Relaxed structures from a DFT study of an O vacancy near the interface of amorphous Al2O3 on amorphous InGa3Zn2O8

They can include metastable forms and reference structures, such as a clean host or a free molecule. Learned potentials proposed many of the starting structures, and made any amorphous part.

A periodic cell (Al104Ga60In20O315Zn40, charge +1, net moment 1 μB), relaxed in HSE06:
539
Lattice="11 11 0 -11 11 0 0 0 25.3497" pbc="T T T"
Ga -2.629 3.957 0.219
O -3.136 9.362 0.218
O 7.856 9.354 0.215
Ga -2.643 14.919 0.216
O 0.271 9.898 0.274
O 0.264 20.887 0.27
In 2.515 3.897 0.411
In 2.53 14.891 0.397
O -5.396 7.188 0.694
O 5.588 7.185 0.673
Zn -3.471 11.303 0.703
Zn 7.528 11.294 0.699
Zn -7.432 11.683 0.675
Zn 3.576 11.679 0.669
Ga -1.421 9.083 0.924
Ga -5.47 16.235 0.946
Ga 5.537 16.237 0.942
Ga -1.43 20.073 0.923
Ga 3.445 7.334 0.967
Ga 3.425 18.327 0.985
O -2.054 5.507 1.139
O 3.676 5.463 1.119
O -2.071 16.48 1.13
O 3.68 16.461 1.111
In -0.021 6.193 1.234
O 1.516 7.716 1.166
O -5.225 14.188 1.197
O 5.785 14.181 1.192
In -0.039 17.179 1.236
O 1.498 18.703 1.174
O -2.03 2.873 1.592
O -2.016 13.851 1.592
O 0.321 0.988 1.727
Zn -0.081 2.878 1.654
O -7.734 10.122 1.748
O 3.271 10.124 1.745
O 0.338 11.988 1.732
O -8.046 13.305 1.677
O 2.961 13.302 1.671
Zn -0.067 13.875 1.66
Zn -9.574 9.683 1.881
Zn 1.431 9.682 1.887
O -2.028 10.54 2.139
O 8.969 10.533 2.137
O -4.727 11.354 2.193
O 6.274 11.354 2.194
O 0.734 4.482 2.341
O -1.125 7.803 2.329
O 0.725 15.483 2.348
O -1.136 18.789 2.324
Ga -4.964 13.098 2.613
Ga 6.043 13.099 2.612
O -7.078 7.816 2.746
O 3.93 7.821 2.74
O -5.019 5.516 2.776
Zn -2.698 6.426 2.764
O -5.017 16.523 2.776
Zn -2.713 17.412 2.754
O -3.763 8.007 3.092
O 7.235 8.007 3.08
Ga -0.717 11.383 3.128
Ga 10.276 11.381 3.128
Zn -2.329 3.687 3.271
Ga -5.395 7.292 3.311
Ga 5.606 7.297 3.322
Zn -2.318 14.675 3.266
Ga -7.161 9.89 3.457
Ga 3.844 9.889 3.454
In -3.722 10.011 3.471
In 7.279 10.009 3.47
Ga -8.183 13.027 3.462
Ga 2.821 13.024 3.457
O 0.369 9.842 3.594
O 0.363 20.839 3.585
O 0.942 6.738 3.889
O -6.354 13.549 3.857
O -3.723 13.45 3.93
O 4.649 13.549 3.854
O 7.277 13.453 3.935
Zn -6.231 15.585 3.898
Zn 4.768 15.583 3.901
O 0.942 17.738 3.896
Ga -0.296 8.087 3.969
Ga -0.301 19.082 3.959
Ga 1.255 4.83 4.077
O -8.141 11.367 4.143
O 2.863 11.364 4.143
Ga 1.255 15.829 4.078
O -0.997 1.834 4.278
O -2.31 5.252 4.301
Zn 2.8 7.142 4.273
O -0.996 12.832 4.278
O -2.312 16.244 4.29
Zn 2.798 18.143 4.292
O -5.591 9.762 4.387
O 5.412 9.756 4.386
O 1.752 2.965 4.582
O 1.755 13.965 4.575
O 3.098 5.219 4.656
O 3.098 16.216 4.662
O -2.387 10.674 4.95
O 8.612 10.679 4.947
O -8.054 8.924 5.011
O 2.951 8.918 5.008
O -5.872 7.223 5.138
O 5.136 7.22 5.145
Zn -9.416 10.341 5.11
Zn 1.594 10.335 5.119
Ga -2.697 12.521 5.199
Ga 8.304 12.526 5.205
Ga -5.527 13.464 5.56
Ga 5.477 13.466 5.557
O -5.1 15.269 5.612
O 5.907 15.269 5.615
O -0.974 19.035 5.636
O -0.953 8.037 5.656
O 0.523 4.711 5.823
O 0.522 15.707 5.823
Zn -0.295 2.914 5.858
Zn -0.296 13.913 5.856
Ga 4.604 8.85 5.957
Ga -6.4 8.851 5.958
O -4.359 12.17 6.113
O 6.641 12.171 6.114
In -3.187 4.985 6.204
In -3.196 15.983 6.19
Zn 4.801 5.863 6.413
Zn 4.816 16.865 6.407
O -2.246 2.866 6.49
In 2.435 3.869 6.518
O -2.249 13.867 6.478
In 2.439 14.875 6.515
Zn -0.244 6.342 6.606
Zn -0.259 17.346 6.582
In -1.881 9.586 6.708
In 9.112 9.588 6.701
O 0.603 10.299 6.723
O -6.953 13.452 6.742
O 4.046 13.454 6.736
O 0.581 21.313 6.703
O -6.464 10.441 6.984
O 4.538 10.442 6.981
O -3.896 9.184 7.243
O 7.096 9.185 7.239
Ga -4.696 10.822 7.364
Ga 6.308 10.827 7.367
O 0.961 13.484 7.442
O 0.956 2.485 7.454
O -1.816 5.737 7.471
O -1.829 16.741 7.454
O 1.307 18.083 7.489
O -4.683 6.019 7.65
O 1.296 7.075 7.558
O 3.617 5.095 7.731
O 3.631 16.101 7.729
O -4.698 17.014 7.657
O -6.773 8.05 7.77
O 4.22 8.05 7.766
Ga 0.855 8.778 7.83
Zn -9.492 11.617 7.768
Zn 1.515 11.626 7.762
Ga 0.851 19.777 7.792
O -2.125 11.28 8.062
O 8.86 11.277 8.08
Ga 4.446 12.927 8.443
O -0.89 8.929 8.541
Ga -6.553 12.928 8.45
In -2.959 13.216 8.453
In 8.043 13.226 8.476
O -0.892 19.897 8.492
Zn 2.892 6.71 8.71
Ga -7.132 9.784 8.661
Ga 3.87 9.785 8.653
O -4.874 12.162 8.693
O 6.125 12.166 8.696
Zn 2.886 17.724 8.663
In -4.807 7.826 8.777
In 6.171 7.829 8.77
O -8.954 9.533 8.916
O -7.846 11.745 8.89
O 3.154 11.74 8.884
Ga -5.552 15.835 8.944
Ga 5.458 15.838 8.939
O 2.062 9.509 8.957
O -3.87 3.997 9.065
O -3.88 14.984 9.054
Ga 0.364 2.752 9.223
Zn -2.21 5.144 9.242
Ga 0.377 13.745 9.216
Zn -2.222 16.125 9.219
O -1.357 3.224 9.535
O -1.351 14.215 9.494
O -5.522 9.69 9.631
O 5.467 9.697 9.639
O 4.5 14.303 9.649
O 0.257 0.885 9.71
O 0.271 11.879 9.702
O -6.512 14.304 9.658
O 1.606 3.964 9.849
Ga -1.378 10.917 9.758
Ga 9.601 10.938 9.779
O 1.637 14.957 9.813
Ga -1.512 18.925 9.916
O -6.105 6.305 9.963
O 4.842 6.298 9.957
O -3.204 7.314 9.989
Ga -1.492 7.933 9.972
O -3.228 18.323 9.97
O -0.921 17.252 10.316
O -0.905 6.255 10.371
Zn -9.069 11.068 10.367
Zn 1.944 11.052 10.37
Zn -4.691 11.232 10.55
Zn 6.295 11.246 10.562
O -2.763 11.988 10.551
O 8.222 12.004 10.568
O 2.147 17.943 10.607
O 2.173 6.92 10.711
Ga 3.079 3.353 10.831
Ga 3.096 14.353 10.827
O -1.195 9.496 11.04
O -1.223 20.479 11.001
In 0.764 16.443 11.095
In 0.76 5.422 11.193
O -8.02 9.825 11.351
O 2.959 9.82 11.405
O 2.459 12.765 11.539
O -8.551 12.768 11.553
In -1.852 13.585 11.619
In -1.862 2.583 11.672
Zn -3.214 17.322 11.72
Zn -3.153 6.316 11.767
Ga 4.37 6.387 11.752
Ga 4.461 17.38 11.751
O -0.019 14.558 11.911
Ga 2.208 19.297 11.887
O -0.025 3.541 12.005
Ga 2.195 8.302 11.978
O 3.587 15.675 12.034
O 3.523 4.672 12.053
O -5.656 12.002 12.059
O 5.341 12.026 12.083
O -2.781 15.463 12.085
O -2.785 4.454 12.171
O -4.91 6.928 12.432
O 6.032 6.927 12.391
Zn -7.312 11.169 12.54
Zn 3.71 11.153 12.565
Ga 1.091 1.551 12.845
Ga 1.114 12.537 12.834
Ga -1.155 20.088 12.848
O -0.691 1.088 12.856
Ga -1.146 9.135 12.899
O -0.679 12.13 12.853
O 3.489 7.468 13.043
O -2.481 7.857 12.993
O 3.509 18.476 12.964
O -2.517 18.83 12.974
O 0.637 19.328 12.981
O 0.624 8.342 13.063
O 0.702 16.655 13.22
O 0.607 5.648 13.312
Ga 6.205 12.849 13.439
Ga -4.806 12.872 13.391
Ga 6.714 8.234 13.534
O -9.01 11.077 13.544
Ga -4.231 8.26 13.564
O 2.018 11.105 13.586
O 8.043 13.099 13.63
O -2.957 13.157 13.609
O -5.007 14.683 13.607
Al 0.102 15.072 13.597
Al 0.063 4.047 13.719
O 6.011 14.658 13.723
Zn 4.117 4.136 13.774
O 6.547 10.022 13.804
O -4.364 10.056 13.817
Al -3.169 15.097 13.761
Zn 4.152 15.158 13.765
Al -3.158 4.083 13.857
O 1.33 13.888 14.034
O 1.301 2.853 14.094
Al 0.746 18.05 14.241
Al 0.701 7.049 14.32
O 9.72 9.994 14.448
O -1.308 10.078 14.493
O -1.397 15.11 14.527
O -1.445 4.005 14.621
Ga 9.456 11.926 14.598
Ga -1.54 12.009 14.595
O -3.505 16.612 14.701
O -3.471 5.609 14.812
Al -7.213 7.515 14.787
Al 3.748 7.488 14.882
O 4.243 16.719 15.021
O 4.225 5.683 15.056
O -5.204 7.626 15.101
O 5.798 7.586 15.108
O -7.586 9.299 15.096
O 3.403 9.304 15.134
O -5.507 12.354 15.08
O 5.523 12.351 15.147
Al -8.964 10.459 15.168
Al 2.058 10.492 15.211
O 2.099 6.763 15.299
Al 6.484 10.825 15.34
Al -4.492 10.884 15.333
O 2.134 17.812 15.252
O -0.631 18.23 15.3
O -0.661 7.293 15.38
O 3.327 3.415 15.516
O 3.317 14.451 15.521
Al -5.085 5.801 15.638
Al -5.087 16.757 15.573
Al -2.207 17.449 15.624
Al -2.231 6.514 15.796
Al 1.538 13.569 15.806
O -0.436 1.885 15.908
Al 1.466 2.493 15.865
Al 2.572 5.101 15.904
O 8.081 11.359 15.913
O -2.96 11.598 15.94
O -0.439 13 15.858
Al 2.611 16.172 15.873
Al -1.011 19.946 15.937
Al -1.013 9.01 15.976
O 0.901 15.338 16.041
O 0.713 20.613 16.041
O 0.883 4.261 16.134
O -2.707 8.254 16.123
O 0.71 9.675 16.061
O -8.679 11.945 16.061
O 2.303 12.008 16.088
O -2.689 19.142 16.09
Al -6.193 13.647 16.169
Al 4.83 13.706 16.186
Al -0.85 14.755 16.294
Al -1.122 3.555 16.409
O -5.035 15.014 16.389
O -5.209 9.831 16.521
O 5.789 9.768 16.542
O 5.859 15.137 16.501
Al 6.635 8.169 16.736
Al -6.872 9.375 16.734
Al -4.385 8.231 16.766
Al 4.118 9.353 16.778
O -2.043 16.061 16.802
O -1.949 5.166 16.949
O -2.841 2.856 16.964
O 4.094 7.636 17.01
O -6.822 7.673 17.051
O -4.222 6.385 17.173
O -4.287 17.293 17.179
Al -3.611 4.403 17.375
Al -3.67 15.466 17.397
Al 8.049 12.193 17.482
O 2.712 5.288 17.642
O -8.064 10.167 17.637
O 2.941 10.222 17.63
Al -3.016 12.264 17.587
O 2.793 16.342 17.619
O -6.614 12.919 17.677
O 4.368 12.975 17.686
O 1.623 2.507 17.818
Al 1.2 9.632 17.796
O 1.578 13.631 17.824
Al 1.193 20.573 17.781
Al -8.251 11.996 17.933
Al 2.741 12.046 17.942
O -0.717 9.122 18.116
O -0.921 14.347 18.116
O -0.715 20.053 18.105
O -0.609 3.449 18.231
Al 1.251 4.327 18.245
Al 2.94 6.964 18.156
O 1.491 7.962 18.238
Al 3.022 18.015 18.185
O 1.491 18.886 18.212
O 6.611 11.602 18.322
O -4.414 11.573 18.382
Al 1.497 15.38 18.378
O -4.08 8.531 18.496
O 6.943 8.483 18.464
O -1.573 11.791 18.478
O 9.453 11.785 18.474
Al -0.045 12.835 18.53
Al 0.009 1.784 18.556
O 0.21 5.733 18.577
O -10.037 11.164 18.597
O 0.976 11.254 18.57
O 0.216 16.577 18.557
Al -3.659 6.828 18.946
Al -3.644 17.801 18.945
Al -0.139 18.331 18.927
Al -1.438 5.057 18.956
Al -0.156 7.43 18.952
Al -1.447 15.931 18.995
O -1.887 17.753 19.015
O -3.407 4.779 19.091
O -1.914 6.866 19.073
O -3.396 15.728 19.101
Al -5.802 12.522 19.24
Al 5.225 12.541 19.217
Al 9.571 10.216 19.328
Al 6.466 10.033 19.387
Al -1.46 10.237 19.351
Al -4.549 10.026 19.46
O 4.794 9.343 19.599
O -6.217 9.336 19.652
O -7.53 11.895 19.679
O 3.478 11.93 19.676
O 3.559 6.791 19.779
O 3.561 17.801 19.823
O 1.942 4.243 20.041
O -4.945 6.432 20.107
O 6.054 6.406 20.084
O 6.056 13.893 20.141
O 2.052 15.259 20.107
O -2.939 10.096 20.244
O 8.066 10.062 20.193
O 0.545 12.942 20.237
O -4.972 13.885 20.151
O 0.551 1.864 20.268
Al -9.934 11.121 20.482
Al 1.071 11.181 20.463
Al 6.248 15.685 20.535
Al 4.989 7.817 20.605
O -8.83 9.702 20.585
O 2.168 9.751 20.564
O 5.805 11.439 20.613
Al -4.811 15.671 20.555
O 0.296 18.405 20.643
O -1.134 4.712 20.681
O 0.267 7.502 20.672
Al -5.994 7.829 20.653
Al -7.156 10.431 20.698
Al 3.859 10.443 20.666
O -5.217 11.44 20.661
O -1.113 15.642 20.71
Al 3.005 5.476 20.794
O -0.467 10.347 20.766
O -0.474 21.284 20.774
Al 3.073 16.514 20.898
Al 1.379 3.036 21.221
Al 1.418 14.03 21.253
O 4.429 4.578 21.382
O 4.488 15.589 21.421
Al 0.131 5.828 21.529
Al 1.806 8.157 21.518
O 6.344 8.599 21.527
Al -4.356 12.794 21.502
Al 6.671 12.788 21.481
Al 1.81 19.128 21.538
O -4.647 8.628 21.561
Al 0.152 16.787 21.577
O 1.889 6.258 21.907
O -7.316 8.222 21.892
O 3.677 8.238 21.852
Al -3.291 9.59 21.907
Al 7.7 9.57 21.863
O -3.722 4.873 22.038
O -2.682 13.342 21.977
O 8.342 13.341 21.972
O -3.749 15.867 22.036
O 1.907 17.258 21.976
Al -2.04 4.208 22.146
O -8.255 13.438 22.245
O 2.788 13.434 22.249
Al -2.076 15.192 22.156
O -9.909 11.36 22.276
O 1.095 11.429 22.253
O 0.496 3.984 22.386
O 0.56 15.005 22.408
O -7.02 10.925 22.494
O 3.999 10.925 22.467
Al -0.281 10.192 22.583
Al -0.297 21.157 22.592
O -1.805 9.068 22.719
Al -6.808 14.37 22.659
Al 4.239 14.357 22.663
O -1.829 20.041 22.707
O -1.121 6.041 22.772
O 7.195 11.099 22.817
O 5.715 13.413 22.847
O -1.142 17.018 22.771
O -3.81 11.111 22.858
O -5.314 13.442 22.851
O 0.908 8.846 23.026
Al -8.453 11.818 23.043
Al 2.57 11.812 23.034
O 0.878 19.792 23.028
Al -4.346 5.775 23.437
O -5.909 6.419 23.398
O 5.071 6.409 23.37
Al -4.368 16.77 23.439
Al -1.666 7.48 23.544
Al -6.714 7.929 23.493
Al 4.282 7.928 23.454
Al -5.55 10.82 23.521
Al 5.463 10.819 23.502
Al -2.474 12.372 23.473
Al 8.526 12.356 23.459
Al -1.682 18.464 23.544
O -1.682 3.774 23.939
O -0.969 11.486 23.864
O 10.02 11.463 23.865
O -1.674 14.744 23.931
O -3.342 7.124 24.017
O -3.357 18.109 24.017
Al 0.085 3.969 24.06
O 5.472 9.148 24.097
O -5.531 9.155 24.128
Al 0.09 14.963 24.069
O -6.911 14.48 24.416
O 4.119 14.47 24.416
O 2.962 8.033 24.619
O 2.955 19.033 24.64
O 2.147 11.542 24.683
O -8.864 11.554 24.696
O -4.303 4.598 24.827
Al 1.129 8.401 24.771
Al -5.253 13.591 24.77
Al 5.77 13.57 24.773
O -4.319 15.586 24.821
Al 1.115 19.38 24.778
O 5.166 11.846 24.901
O -5.84 11.863 24.91
O -3.428 12.914 24.87
O 7.578 12.888 24.861
O 0.964 5.148 25.009
O -0.655 7.711 24.984
Al 6.643 8.195 25.038
O 0.962 16.146 25.017
O -0.673 18.696 24.986
O 0.548 2.592 25.062
Al -4.348 8.195 25.05
O 0.571 13.591 25.066
Al 0.426 0.749 25.217
Al 0.441 11.75 25.22
